Relaxed structures: amorphous Mo64Ti21Y15

A learned potential made each cell by melting and quenching, and DFT then relaxed it at 0 K.

A cell of the glass, with its volume free (Mo67Ti22Y16), relaxed in r2SCAN:
105
Lattice="12.4752 0 0 0 12.4752 0 0 0 12.4752" pbc="T T T"
Y 7.545 6.62 0.185
Mo 2.463 7.624 0.48
Ti 3.077 2.034 0.641
Mo 0.449 5.594 0.74
Mo 2.995 4.766 0.786
Ti 1.019 10.131 1.048
Mo 11.425 3.384 1.059
Y 5.881 3.846 1.112
Y 8.517 12.046 1.334
Ti 3.747 10.253 1.457
Mo 4.623 7.048 1.719
Y 9.789 8.607 1.76
Y 5.334 0.575 2.063
Mo 11.537 0.902 2.069
Ti 9.986 5.538 2.159
Mo 1.176 3.111 2.295
Mo 0.084 7.661 2.318
Y 6.501 9.466 2.301
Mo 11.555 10.906 2.59
Y 9.05 2.542 2.666
Y 1.874 0.135 2.928
Ti 2.205 5.858 2.906
Ti 2.903 8.422 3.265
Mo 3.428 3.038 3.425
Mo 12.109 4.866 3.538
Mo 4.552 5.29 3.698
Y 7.355 6.281 3.986
Mo 9.739 11.738 3.973
Mo 3.853 10.789 4.211
Mo 11.744 2.239 4.259
Mo 0.986 9.915 4.251
Y 6.383 2.974 4.523
Mo 10.427 6.812 4.492
Mo 11.08 9.21 4.636
Y 6.89 11.664 4.785
Mo 0.88 7.071 4.854
Mo 4.207 0.835 5.023
Ti 5.195 8.739 5.034
Mo 8.404 8.979 4.957
Mo 1.543 4.351 5.209
Ti 11.884 12.259 5.231
Ti 9.862 4.465 5.276
Mo 1.644 1.872 5.554
Mo 3.446 6.53 5.656
Mo 2.082 11.701 5.996
Mo 2.432 9.033 6.215
Y 9.139 1.493 6.303
Ti 3.882 3.769 6.358
Mo 9.617 10.424 6.507
Mo 11.971 5.423 6.597
Mo 5.745 6.439 6.723
Ti 11.999 2.618 6.789
Mo 12.118 8.166 6.787
Mo 5.833 1.26 6.948
Ti 4.726 10.996 6.879
Mo 6.859 9.049 7.021
Mo 0.121 10.608 7.328
Y 9.215 7.078 7.37
Mo 3.198 1.037 7.562
Y 7.217 4.168 7.598
Mo 1.81 6.323 7.622
Mo 4.313 8.273 7.722
Ti 7.314 11.574 7.862
Mo 0.692 0.466 8.105
Mo 10.555 4.196 8.163
Ti 1.625 3.612 8.627
Mo 4.152 5.485 8.671
Ti 2.779 10.793 8.776
Ti 4.614 2.812 8.895
Mo 1.256 8.626 8.975
Ti 11.077 9.361 8.998
Y 10.14 12.351 9.02
Mo 7.098 1.547 9.154
Mo 8.339 9.562 9.178
Ti 11.851 6.561 9.268
Mo 4.858 0.002 9.375
Ti 6.584 7.112 9.581
Ti 5.513 9.84 9.571
Mo 12.107 2.013 9.688
Mo 9.205 2.818 9.659
Mo 8.995 5.434 10.031
Mo 3.368 7.661 10.027
Mo 2.431 1.287 10.272
Ti 0.574 11.108 10.407
Mo 6.55 4.204 10.58
Mo 9.554 7.914 10.636
Mo 11.558 4.284 10.737
Mo 1.699 5.806 10.691
Mo 7.477 11.845 10.678
Mo 3.659 3.771 11.006
Mo 2.81 9.791 11.333
Mo 5.258 1.547 11.436
Mo 4.757 6.046 11.497
Ti 0.218 8.197 11.546
Mo 7.64 9.535 11.725
Mo 7.918 1.768 11.821
Mo 1.072 3.249 11.768
Mo 10.481 1.569 11.89
Y 10.584 10.725 11.922
Mo 5.167 8.566 12.033
Mo 5.479 11.196 12.066
Mo 10.748 6.317 12.203
Mo 2.96 12.106 12.179
Mo 9.055 4.024 12.26
Mo 0.478 0.69 12.445

A cell of the glass, with its volume free (Mo63Ti21Y14), relaxed in r2SCAN:
98
Lattice="12.1612 0 0 0 12.1612 0 0 0 12.1612" pbc="T T T"
Mo 1.402 4.487 0.047
Mo 5.959 8.508 0.018
Mo 2.899 11.269 0.053
Mo 0.937 6.963 0.15
Y 7.136 3.352 0.251
Mo 10.147 3.603 0.317
Mo 4.301 4.078 0.591
Mo 7.622 10.993 0.833
Mo 3.344 8.404 0.918
Mo 9.983 10.366 1.01
Mo 6.03 6.326 1.136
Mo 5.169 10.786 1.125
Ti 12.037 2.248 1.191
Mo 8.98 5.706 1.19
Mo 0.587 9.743 1.361
Mo 10.818 7.547 1.484
Mo 9.738 0.997 1.796
Mo 3.086 5.76 1.88
Mo 1.606 0.293 1.984
Mo 7.377 0.963 2.169
Ti 11.879 5.094 2.249
Y 4.551 1.33 2.305
Ti 2.232 3.235 2.381
Mo 1.509 7.74 2.626
Y 7.846 8.409 2.59
Mo 3.216 10.315 2.805
Ti 9.539 3.389 3.093
Mo 11.504 11.947 3.107
Ti 4.692 7.912 3.232
Y 6.21 4.463 3.28
Mo 10.873 9.188 3.514
Ti 5.997 11.249 3.606
Mo 0.061 2.384 3.73
Ti 8.898 11.195 3.652
Mo 9.481 6.024 3.751
Mo 0.999 10.339 4.243
Mo 1.511 5.163 4.326
Mo 2.311 0.402 4.44
Mo 11.877 6.976 4.365
Mo 7.265 1.634 4.715
Ti 2.371 8.134 5.06
Mo 9.761 1.362 5.186
Y 3.322 3.02 5.162
Mo 11.262 4.242 5.323
Mo 9.216 8.75 5.286
Mo 3.933 10.405 5.279
Mo 3.861 5.922 5.373
Ti 7.296 6.492 5.424
Mo 6.699 9.651 5.358
Mo 8.614 4.025 5.624
Mo 5.352 0.655 5.838
Ti 10.917 10.999 5.827
Mo 0.193 1.151 5.898
Mo 5.135 7.911 6.037
Ti 5.994 3.964 6.357
Ti 8.136 11.462 6.4
Ti 12.079 8.551 6.513
Mo 10.074 6.571 6.625
Mo 1.699 10.609 6.738
Ti 0.972 5.936 6.759
Mo 2.878 0.627 7.007
Mo 10.46 2.617 7.445
Ti 7.683 8.377 7.417
Ti 1.259 3.186 7.571
Mo 3.462 4.868 7.757
Mo 9.995 9.298 7.849
Ti 8.077 5.012 7.947
Mo 10.118 0.119 8.045
Y 7.547 1.868 7.977
Mo 4.397 2.319 8.044
Mo 5.581 6.2 8.035
Y 5.278 10.75 8.007
Y 2.829 8.053 8.167
Mo 10.961 4.941 8.35
Mo 0.381 0.543 8.353
Ti 12.036 10.142 8.872
Mo 11.866 7.323 9.064
Mo 5.783 3.965 9.404
Mo 2.45 10.868 9.361
Mo 1.288 5.506 9.541
Ti 9.168 7.113 9.474
Mo 6.248 8.016 9.607
Mo 2.481 1.146 9.713
Ti 3.016 3.592 10.147
Y 8.209 10.259 10.062
Y 11.952 2.854 10.204
Mo 9.124 4.299 10.266
Mo 4.299 9.77 10.724
Mo 6.974 5.923 10.872
Y 3.858 6.394 10.902
Ti 1.488 9.031 10.949
Y 5.243 0.941 10.968
Y 9.102 1.028 10.958
Mo 10.96 8.846 11.22
Mo 11.029 5.874 11.277
Y 0.007 11.845 11.452
Mo 8.545 7.939 11.888
Mo 2.339 1.93 12.156

A cell of the glass, with its volume free (Mo65Ti21Y16), relaxed in r2SCAN:
102
Lattice="12.3486 0 0 0 12.3486 0 0 0 12.3486" pbc="T T T"
Y 4.918 6.057 0.11
Mo 7.952 5.806 0.294
Ti 11.13 11.951 0.3
Mo 10.813 5.905 0.585
Mo 1.174 10.898 0.71
Mo 9.299 3.627 0.763
Y 6.283 2.95 0.87
Y 3.742 9.166 0.927
Mo 11.21 9.093 1.238
Y 1.425 6.397 1.328
Y 3.182 3.557 1.422
Mo 7.861 0.62 1.794
Ti 0.914 0.977 1.777
Ti 8.82 8.049 1.925
Y 4.378 0.215 1.96
Mo 6.599 10.23 2.006
Mo 10.324 1.556 2.11
Mo 9.193 10.956 2.299
Mo 6.342 7.661 2.451
Y 12.137 3.972 2.732
Mo 8.894 5.024 2.745
Mo 11.777 11.381 2.826
Mo 11.027 6.993 3.107
Mo 6.164 5.205 3.173
Mo 3.917 6.834 3.272
Y 1.29 8.925 3.45
Mo 7.752 2.621 3.604
Mo 2.028 11.811 3.656
Mo 5.162 2.887 3.819
Mo 4.595 9.843 3.778
Ti 2.431 2.154 3.952
Mo 10.345 9.445 4.024
Ti 6.915 0.001 4.138
Mo 2.637 4.942 4.243
Mo 9.625 0.281 4.319
Mo 12.207 1.18 4.363
Ti 7.555 9.633 4.369
Mo 8.522 7.067 4.542
Mo 10.037 2.785 4.671
Mo 0.647 6.444 4.881
Ti 4.321 0.202 5.098
Mo 6.095 7.385 5.089
Ti 10.401 5.324 5.15
Mo 7.651 4.414 5.413
Mo 12.168 10.977 5.49
Mo 3.551 7.791 5.57
Ti 4.924 5.055 5.836
Mo 2.627 10.577 5.802
Ti 10.75 8.005 6.018
Mo 9.258 11.053 6.111
Ti 6.02 2.253 6.174
Mo 3.404 2.795 6.209
Y 0.42 3.567 6.154
Mo 5.265 9.932 6.208
Mo 1.637 0.812 6.33
Mo 0.959 8.634 6.579
Mo 8.402 1.582 6.68
Mo 6.829 11.863 6.758
Ti 10.936 0.736 6.991
Ti 8.056 8.943 7.075
Mo 8.575 6.316 7.229
Mo 9.856 3.882 7.293
Mo 11.535 6.11 7.647
Ti 5.705 7.333 7.608
Y 2.301 5.894 7.669
Mo 3.245 8.972 8.023
Ti 10.714 10.11 7.951
Ti 0.973 11.068 8.029
Mo 7.236 4.25 8.075
Y 3.808 0.012 8.153
Mo 4.586 3.696 8.349
Mo 5.935 10.194 8.669
Mo 2.214 2.869 8.794
Mo 0.415 1.365 8.867
Mo 8.667 11.702 8.876
Mo 9.954 7.627 8.958
Ti 0.505 8.422 9.049
Mo 12.17 4.174 9.109
Y 6.541 1.515 9.175
Mo 9.744 2.39 9.172
Mo 4.721 5.98 9.466
Mo 10.897 0.071 9.783
Mo 8.031 9.35 9.835
Ti 7.316 6.695 9.987
Ti 9.685 4.995 10.203
Mo 5.058 8.463 10.295
Mo 2.922 10.036 10.374
Mo 12.223 6.275 10.586
Mo 0.715 11.152 10.602
Mo 7.125 4.168 10.672
Ti 2.353 4.792 10.725
Mo 2.52 7.452 10.683
Ti 10.807 9.734 10.684
Mo 4.585 3.364 10.792
Y 2.667 0.959 11.266
Y 5.866 11.354 11.44
Y 8.719 1.255 11.534
Mo 9.577 7.64 11.625
Y 11.949 2.882 11.679
Mo 0.622 8.588 11.911
Mo 6.884 8.411 12.246
Mo 8.735 10.333 12.251

A cell of the glass, with its volume free (Mo63Ti21Y14), relaxed in r2SCAN:
98
Lattice="12.105 0 0 0 12.105 0 0 0 12.105" pbc="T T T"
Mo 11.084 1.104 0.187
Ti 5.902 6.735 0.249
Ti 0.72 11.357 0.541
Mo 4.89 9.621 0.588
Mo 7.416 9.919 0.56
Mo 10.057 10.432 0.641
Ti 8.818 7.697 1.128
Ti 2.31 9.058 1.189
Ti 8.47 0.466 1.274
Mo 10.44 5.72 1.45
Mo 1.155 6.345 1.694
Ti 11.624 8.575 1.669
Mo 7.811 5.168 1.78
Mo 3.626 6.976 1.764
Mo 3.174 11.729 1.785
Ti 9.959 2.647 1.914
Ti 5.062 4.856 2.136
Mo 2.498 4.16 2.302
Ti 0.928 1.484 2.408
Mo 4.143 2.14 2.417
Mo 6.904 2.774 2.666
Mo 10.826 11.895 2.719
Y 6.421 7.978 2.876
Y 6.155 11.584 2.857
Mo 11.961 4.148 2.969
Mo 8.974 10.025 3.058
Mo 1.154 10.586 3.102
Mo 11.321 6.705 3.797
Mo 8.942 7.294 3.761
Ti 9.263 4.248 3.938
Mo 1.533 8 3.871
Y 4.039 9.458 3.957
Mo 8.567 1.24 4.075
Mo 6.74 5.305 4.242
Mo 3.046 0.336 4.318
Mo 11.039 1.99 4.453
Mo 1.838 5.466 4.54
Mo 4.26 6.276 4.459
Ti 11.23 9.499 4.457
Ti 4.338 3.51 4.634
Mo 1.427 2.826 4.702
Ti 5.639 1.193 4.903
Mo 7.673 10.082 5.123
Mo 0.493 12.023 5.14
Mo 7.121 3.21 5.613
Mo 11.065 4.95 5.647
Ti 9.888 11.702 5.662
Mo 1.789 9.683 5.79
Mo 6.493 7.778 5.966
Mo 2.987 1.713 6.391
Mo 8.334 5.428 6.409
Y 9.847 7.871 6.447
Mo 0.808 6.611 6.523
Mo 3.291 7.612 6.494
Ti 9.801 2.661 6.605
Mo 7.552 0.755 6.68
Y 5.039 10.882 6.754
Ti 3.104 4.61 6.945
Mo 5.612 5.366 6.926
Mo 0.623 3.618 7.042
Mo 11.997 1.042 7.297
Mo 5.174 2.43 7.394
Ti 2.15 11.662 7.44
Y 11.681 10.204 7.858
Y 8.029 10.005 8.039
Mo 5.4 8.117 8.244
Mo 9.295 0.638 8.38
Mo 7.756 6.857 8.474
Mo 2.171 2.333 8.821
Y 10.627 5.623 8.781
Ti 1.156 7.723 8.835
Mo 3.064 9.65 8.825
Y 7.698 3.522 8.85
Mo 3.38 6.445 8.929
Mo 6.505 0.641 9.089
Mo 3.955 0.5 9.24
Mo 1.505 4.788 9.312
Mo 4.375 3.553 9.546
Y 11.163 2.528 9.608
Ti 5.713 5.769 9.8
Mo 1.207 12.017 9.925
Mo 5.555 10.363 9.96
Mo 10.768 11.607 10.401
Mo 7.088 8.313 10.593
Y 10.279 8.343 10.633
Mo 8.165 11.278 10.683
Mo 3.88 8.051 10.843
Mo 0.91 9.47 10.821
Mo 8.189 5.991 11.046
Mo 8.576 1.566 11.077
Mo 3.178 10.915 11.318
Mo 1.322 7.014 11.396
Ti 3.442 5.163 11.593
Ti 6.257 3.817 11.815
Y 5.626 0.767 11.95
Y 2.518 1.98 11.852
Mo 9.061 3.853 11.868
Y 0.177 4.122 11.971

A cell of the glass, with its volume free (Mo65Ti21Y16), relaxed in r2SCAN:
102
Lattice="12.3209 0 0 0 12.3209 0 0 0 12.3209" pbc="T T T"
Y 3.605 2.987 0.016
Ti 1.031 8.512 0.254
Mo 2.06 6.036 0.507
Mo 9.355 6.165 0.681
Mo 0.408 11.016 0.673
Mo 6.507 2.716 0.752
Mo 8.562 0.74 1.127
Mo 3.905 8.206 1.067
Mo 10.144 11.052 1.062
Ti 9.014 3.311 1.318
Mo 11.404 4.413 1.253
Mo 7.59 10.551 1.307
Mo 6.828 5.196 1.361
Y 11.865 1.446 1.585
Y 3.068 0.459 1.794
Mo 5.122 10.25 1.847
Mo 4.355 5.741 1.925
Mo 11.759 6.711 2.134
Ti 6.754 7.822 2.271
Mo 9.404 8.519 2.401
Mo 2.272 9.816 2.421
Y 1.688 3.776 2.683
Mo 11.901 9.154 2.76
Mo 4.982 3.445 2.963
Mo 1.864 7.131 2.981
Y 6.22 0.593 3.053
Mo 8.92 5.771 3.096
Mo 7.712 3.326 3.577
Mo 9.68 1.727 3.727
Ti 10.766 4.039 3.894
Mo 4.181 8.018 3.862
Y 9.455 11.224 3.882
Ti 6.318 5.958 4.1
Y 0.534 11.678 4.071
Mo 3.746 5.073 4.391
Ti 3.602 10.66 4.504
Y 6.466 9.838 4.62
Mo 11.026 6.853 4.724
Mo 8.731 7.96 4.785
Y 3.545 1.457 5.008
Mo 0.794 5.42 4.963
Mo 1.517 8.829 5.061
Mo 11.337 9.308 5.466
Mo 5.935 3.451 5.567
Y 0.242 2.228 5.694
Mo 2.767 6.729 6.036
Y 7.38 0.432 6.11
Y 8.368 5.123 6.066
Mo 9.66 2.273 6.241
Mo 5.366 6.217 6.562
Mo 4.227 9.039 6.586
Mo 10.765 12.146 6.588
Mo 3.449 3.935 6.715
Mo 11.165 4.639 6.714
Mo 9.063 10.014 6.713
Mo 7.24 8.034 6.788
Ti 1.787 10.801 6.869
Mo 4.681 11.631 7.04
Ti 0.354 7.112 7.199
Ti 10.009 7.292 7.53
Mo 5.07 1.811 7.744
Mo 1.23 4.417 7.88
Ti 11.507 9.841 7.999
Ti 7.684 2.449 8.119
Y 2.168 1.203 8.247
Mo 2.186 8.598 8.206
Mo 6.744 10.357 8.221
Mo 5.925 4.513 8.369
Mo 3.582 6.287 8.48
Ti 10.829 2.423 8.683
Ti 9.231 12.13 8.697
Mo 9.02 4.459 8.862
Mo 7.441 6.577 8.874
Ti 5.392 8.213 8.948
Mo 11.948 0.104 8.993
Mo 11.598 5.332 9.172
Mo 3.852 10.512 9.166
Mo 3.423 3.68 9.282
Ti 8.9 9.112 9.344
Mo 6.407 0.204 9.36
Mo 11.932 8.163 9.874
Mo 1.333 10.509 9.988
Mo 1.689 6.196 10.077
Ti 5.861 2.718 10.296
Mo 9.663 6.665 10.419
Mo 3.947 0.477 10.464
Mo 11.098 10.662 10.678
Mo 8.261 1.858 10.842
Ti 3.217 8.35 10.784
Y 0.722 3.189 10.927
Y 4.882 5.795 11.146
Ti 8.317 11.261 11.133
Mo 10.241 3.924 11.244
Mo 7.723 4.693 11.174
Ti 5.601 10.286 11.216
Mo 1.237 0.305 11.289
Mo 10.458 0.979 11.273
Mo 11.942 6.238 11.707
Y 7.251 7.977 11.774
Ti 3.08 10.678 12.126
Mo 5.896 0.343 12.177
Ti 10.353 8.718 12.311

A cell of the glass, with its volume free (Mo63Ti21Y14), relaxed in r2SCAN:
98
Lattice="12.1313 0 0 0 12.1313 0 0 0 12.1313" pbc="T T T"
Mo 2.022 2.213 0.281
Ti 2.652 4.679 0.569
Ti 10.085 5.467 0.566
Mo 5.664 7.926 0.602
Mo 9.818 1.179 0.654
Y 4.791 1.661 1.022
Mo 3.178 7.151 0.992
Mo 11.118 8.451 1.093
Mo 3.804 9.84 1.123
Mo 5.35 4.855 1.542
Ti 9.198 10.447 1.534
Mo 11.682 11.145 1.49
Mo 1.95 11.932 1.539
Ti 7.136 12.013 1.7
Ti 8.709 7.669 1.798
Mo 12.101 1.616 1.883
Mo 9.942 3.356 2.128
Mo 0.416 4.42 2.058
Mo 0.877 7.035 2.345
Mo 7.415 2.449 2.384
Mo 6.591 9.502 2.372
Mo 8.032 5.12 2.527
Mo 1.524 9.505 2.578
Mo 6.103 6.823 2.991
Y 2.715 2.663 3.234
Mo 3.349 5.622 3.209
Ti 3.772 8.3 3.425
Mo 10.802 9.193 3.397
Y 4.437 11.485 3.512
Y 9.689 0.494 3.575
Ti 10.455 5.906 3.627
Mo 5.775 4.004 3.985
Mo 11.653 3.034 4.134
Mo 8.617 8.074 4.306
Mo 7.643 10.641 4.326
Mo 6.638 1.33 4.412
Y 0.851 12.096 4.442
Mo 1.072 5.174 4.638
Ti 8.769 3.295 4.795
Mo 5.709 8.978 4.985
Mo 7.763 5.582 5.357
Y 0.159 7.95 5.513
Mo 4.061 1.544 5.621
Mo 5.28 6.384 5.582
Mo 3.541 4.373 5.668
Mo 2.912 7.084 5.756
Mo 1.348 2.853 6.044
Mo 11.067 4.589 6.231
Y 2.824 10.326 6.198
Mo 5.691 11.177 6.343
Mo 7.763 0.758 6.441
Y 9.908 10.224 6.443
Y 10.803 1.45 6.459
Ti 6.201 3.443 6.499
Ti 7.486 8.351 6.658
Ti 9.583 6.512 7.092
Ti 1.384 5.397 7.455
Mo 1.822 0.821 7.605
Mo 4.928 8.467 7.611
Ti 9.029 3.719 7.702
Mo 5.032 1.049 7.767
Mo 3.307 3.181 7.908
Mo 6.835 6.077 7.936
Mo 0.06 11.207 7.89
Mo 4.106 5.759 8.203
Mo 2.586 8.229 8.251
Mo 0.087 2.88 8.47
Mo 9.727 0.604 8.825
Y 7.336 10.789 8.799
Mo 7.535 1.912 8.913
Mo 5.899 3.767 9.009
Y 12.091 8.058 8.987
Mo 4.42 10.788 8.985
Ti 8.763 7.989 9.222
Ti 11.12 5.16 9.325
Mo 1.883 10.686 9.336
Mo 6.265 8.114 9.829
Ti 8.38 5.264 9.851
Ti 3.18 1.372 9.957
Ti 1.657 4.068 10.017
Mo 10.095 2.545 10.228
Mo 2.454 6.475 10.341
Mo 5.767 0.872 10.433
Mo 3.859 8.649 10.607
Y 10.511 10.37 10.664
Y 0.293 0.637 10.834
Mo 4.169 3.61 10.765
Ti 5.166 5.872 11.018
Mo 10.171 7.321 11.093
Ti 8.208 0.218 11.24
Mo 3.257 11.501 11.485
Mo 5.767 10.591 11.57
Mo 7.882 9.283 11.7
Y 7.417 3.311 11.848
Mo 0.442 6.225 11.777
Mo 11.819 3.575 11.908
Ti 1.316 9.188 11.87
Mo 7.552 6.394 12.053
